Relaxed structures: I41/amd YPO4(110) on 4H SiC(10-10)

2 cells of YPO4(110) on 2 of SiC(10-10), with [001] along [1-210]; the film is strained by +3.7% and +2.1% in the plane and −3.9% along its normal. The learned potential PET-MAD placed the film on the substrate, for up to three pairs of terminations. DFT then relaxed up to 6 Å on each side of the interface, with the rest of the substrate held and the rest of the film rigid, and the same atoms of each slab alone.

The interface (56 C, 64 O, 16 P, 56 Si and 16 Y atoms), relaxed in r2SCAN+rVV10:
208
Lattice="6.1479 0 0 0 10.0628 0 0 0 50.4" pbc="T T F"
C 1.536 0.694 6.71
C 4.61 0.694 6.71
Si 1.536 2.399 6.772
Si 4.61 2.399 6.772
C 3.072 3.258 7.329
C 6.146 3.258 7.329
Si 3.072 9.985 7.319
Si 6.146 9.985 7.319
Si 3.072 5.066 7.625
Si 6.146 5.066 7.625
C 3.071 8.194 7.556
C 6.146 8.194 7.556
Si 1.535 7.62 8.291
Si 4.609 7.62 8.291
C 1.536 5.689 8.363
C 4.61 5.689 8.363
C 3.073 0.627 9.237
C 6.147 0.627 9.237
Si 0 2.467 9.272
Si 3.074 2.467 9.272
Si 1.536 0.002 10.107
Si 4.61 0.002 10.107
C 1.536 3.169 10.095
C 4.61 3.169 10.095
C 1.536 8.179 10.144
C 4.61 8.179 10.144
Si 1.537 5.047 10.168
Si 4.611 5.047 10.168
C 3.073 5.664 11.012
C 6.147 5.664 11.012
Si 0 7.579 11.006
Si 3.074 7.579 11.006
C 1.537 0.625 11.901
C 4.611 0.625 11.901
Si 1.537 2.516 11.901
Si 4.611 2.516 11.901
Si 0 0.001 12.789
Si 3.074 0.001 12.789
C 0 3.147 12.789
C 3.074 3.147 12.789
Si 0 5.033 12.789
Si 3.074 5.033 12.789
C 0 8.178 12.789
C 3.074 8.178 12.789
C 1.537 5.656 13.676
C 4.611 5.656 13.676
Si 1.537 7.548 13.676
Si 4.611 7.548 13.676
C 0 0.625 14.563
C 3.074 0.625 14.563
Si 0 2.516 14.563
Si 3.074 2.516 14.563
Si 1.537 0.001 15.451
Si 4.611 0.001 15.451
C 1.537 3.147 15.451
C 4.611 3.147 15.451
Si 1.537 5.033 15.451
Si 4.611 5.033 15.451
C 1.537 8.178 15.451
C 4.611 8.178 15.451
C 0 5.656 16.338
C 3.074 5.656 16.338
Si 0 7.548 16.338
Si 3.074 7.548 16.338
C 1.537 0.625 17.226
C 4.611 0.625 17.226
Si 1.537 2.516 17.226
Si 4.611 2.516 17.226
Si 0 0.001 18.113
Si 3.074 0.001 18.113
C 0 3.147 18.113
C 3.074 3.147 18.113
Si 0 5.033 18.113
Si 3.074 5.033 18.113
C 0 8.178 18.113
C 3.074 8.178 18.113
C 1.537 5.656 19
C 4.611 5.656 19
Si 1.537 7.548 19
Si 4.611 7.548 19
C 0.015 0.628 19.914
C 3.088 0.631 19.897
Si 3.074 2.524 19.905
Si 6.147 2.524 19.898
Si 1.564 0.01 20.791
Si 4.623 0.003 20.787
C 1.53 3.139 20.789
C 4.613 3.138 20.766
Si 1.521 5.021 20.779
Si 4.589 5.021 20.775
C 1.552 8.192 20.766
C 4.614 8.187 20.757
C 6.126 5.663 21.622
Si 0.011 7.54 21.607
Si 3.082 7.543 21.642
C 3.04 5.667 21.672
C 1.611 0.642 22.625
C 4.642 0.639 22.607
Si 4.644 2.541 22.6
Si 1.506 2.544 22.652
C 3.088 3.234 23.238
C 0.023 8.171 23.349
Si 6.066 5.012 23.392
C 3.118 8.175 23.418
Si 0.056 10.046 23.424
Si 3.147 10.016 23.426
C 6.122 3.174 23.453
Si 3.062 5.043 23.494
Si 4.672 7.495 24.178
C 1.435 5.706 24.267
C 4.581 5.696 24.328
Si 1.543 7.606 24.36
O 3.259 0.184 25.287
O 0.896 5.229 25.641
O 4.951 8.359 25.712
O 2.658 3.394 25.87
Y 4.682 4.433 26.38
P 4.15 9.513 26.365
Y 1.117 9.503 26.477
P 1.706 4.293 26.598
O 5.203 0.347 27.035
O 0.519 3.621 27.345
O 3.188 8.874 27.362
O 2.583 5.224 27.461
O 1.936 1.167 27.896
O 5.043 6.142 27.892
O 3.989 2.784 28.04
O 0.78 7.873 27.972
P 2.944 1.935 28.792
Y 6.001 1.957 28.829
Y 2.913 6.991 28.781
P 5.978 6.974 28.784
O 3.88 1.012 29.621
O 0.808 6.124 29.626
O 4.987 7.817 29.625
O 1.981 2.77 29.677
O 0.416 0.265 30.268
O 5.447 3.593 30.308
O 3.499 5.313 30.29
O 2.353 8.621 30.304
Y 1.387 4.457 31.136
P 4.461 4.455 31.135
P 1.387 9.487 31.135
Y 4.461 9.488 31.136
O 2.358 0.28 31.977
O 3.49 3.603 31.979
O 5.432 5.311 31.977
O 0.416 8.635 31.979
O 5.028 1.088 32.623
O 0.821 2.795 32.625
O 1.954 6.119 32.623
O 3.895 7.827 32.625
Y 2.925 1.941 33.468
P 5.998 1.941 33.467
P 2.924 6.973 33.467
Y 5.999 6.972 33.468
O 0.819 1.083 34.309
O 5.028 2.801 34.307
O 3.893 6.114 34.309
O 1.954 7.832 34.307
O 3.492 0.281 34.956
O 2.357 3.598 34.958
O 0.418 5.312 34.956
O 5.431 8.629 34.958
P 1.387 4.455 35.799
Y 4.461 4.457 35.8
Y 1.387 9.488 35.8
P 4.461 9.487 35.799
O 5.432 0.28 36.64
O 0.416 3.603 36.642
O 2.358 5.311 36.64
O 3.49 8.635 36.642
O 1.954 1.088 37.287
O 3.895 2.795 37.288
O 5.028 6.119 37.287
O 0.821 7.827 37.288
P 2.924 1.941 38.131
Y 5.999 1.941 38.132
Y 2.925 6.972 38.132
P 5.998 6.973 38.131
O 3.895 1.092 38.981
O 1.952 2.789 38.981
O 0.821 6.123 38.981
O 5.026 7.821 38.981
O 0.414 0.269 39.615
O 5.433 3.611 39.617
O 3.488 5.3 39.615
O 2.359 8.642 39.617
Y 1.387 4.458 40.481
P 4.46 4.457 40.462
P 1.386 9.488 40.462
Y 4.46 9.489 40.481
O 2.351 0.297 41.3
O 3.495 3.589 41.304
O 5.425 5.329 41.3
O 0.421 8.62 41.304
O 5.078 1.001 42.02
O 0.768 2.885 42.023
O 2.004 6.033 42.02
O 3.842 7.917 42.023
Y 2.923 1.94 42.708
Y 5.997 6.972 42.708
P 5.996 1.943 42.916
P 2.922 6.974 42.916
O 0.942 1.223 43.707
O 4.901 2.659 43.708
O 4.016 6.254 43.707
O 1.827 7.69 43.708

The strained slab of I41/amd YPO4(110) alone (64 O, 16 P and 16 Y atoms), relaxed in r2SCAN+rVV10:
96
Lattice="6.1479 0 0 0 10.0628 0 0 0 32" pbc="T T F"
O 3.373 0.145 6.939
O 2.493 3.753 6.941
O 0.299 5.176 6.94
O 5.567 8.784 6.941
P 1.396 4.465 7.736
P 4.47 9.497 7.736
Y 4.47 4.465 7.917
Y 1.396 9.497 7.917
O 5.385 0.382 8.624
O 0.482 3.519 8.627
O 2.311 5.413 8.624
O 3.556 8.55 8.627
O 1.968 1.079 9.334
O 3.899 2.821 9.335
O 5.042 6.11 9.334
O 0.825 7.853 9.335
P 2.934 1.95 10.176
Y 6.008 1.949 10.159
Y 2.934 6.981 10.159
P 6.008 6.981 10.176
O 3.906 1.102 11.02
O 1.962 2.795 11.022
O 0.832 6.134 11.02
O 5.035 7.827 11.022
O 0.425 0.281 11.651
O 5.443 3.615 11.653
O 3.499 5.312 11.651
O 2.369 8.646 11.653
Y 1.397 4.466 12.503
P 4.471 4.465 12.503
P 1.397 9.496 12.503
Y 4.471 9.497 12.503
O 2.367 0.289 13.344
O 3.5 3.612 13.346
O 5.441 5.321 13.344
O 0.426 8.644 13.346
O 5.038 1.097 13.99
O 0.831 2.804 13.992
O 1.964 6.128 13.99
O 3.905 7.836 13.992
Y 2.935 1.95 14.835
P 6.007 1.95 14.835
P 2.933 6.982 14.835
Y 6.008 6.981 14.835
O 0.828 1.092 15.676
O 5.038 2.81 15.674
O 3.902 6.123 15.676
O 1.964 7.841 15.674
O 3.502 0.29 16.323
O 2.366 3.607 16.325
O 0.428 5.321 16.323
O 5.441 8.638 16.325
P 1.397 4.465 17.166
Y 4.471 4.466 17.167
Y 1.397 9.497 17.167
P 4.471 9.496 17.166
O 5.441 0.289 18.008
O 0.426 3.612 18.01
O 2.367 5.321 18.008
O 3.5 8.644 18.01
O 1.964 1.097 18.654
O 3.905 2.804 18.656
O 5.038 6.128 18.654
O 0.831 7.836 18.656
P 2.933 1.95 19.498
Y 6.008 1.95 19.499
Y 2.935 6.981 19.499
P 6.007 6.982 19.498
O 3.905 1.101 20.348
O 1.962 2.799 20.349
O 0.831 6.132 20.348
O 5.036 7.83 20.349
O 0.424 0.278 20.982
O 5.443 3.62 20.985
O 3.498 5.309 20.982
O 2.369 8.651 20.985
Y 1.396 4.467 21.849
P 4.47 4.466 21.829
P 1.396 9.497 21.829
Y 4.47 9.499 21.849
O 2.361 0.306 22.667
O 3.505 3.598 22.671
O 5.435 5.338 22.667
O 0.431 8.63 22.671
O 5.087 1.01 23.387
O 0.778 2.895 23.391
O 2.013 6.042 23.387
O 3.852 7.926 23.391
Y 2.933 1.949 24.075
Y 6.007 6.981 24.075
P 6.006 1.952 24.283
P 2.932 6.983 24.283
O 0.952 1.232 25.075
O 4.911 2.668 25.076
O 4.026 6.263 25.075
O 1.837 7.699 25.076
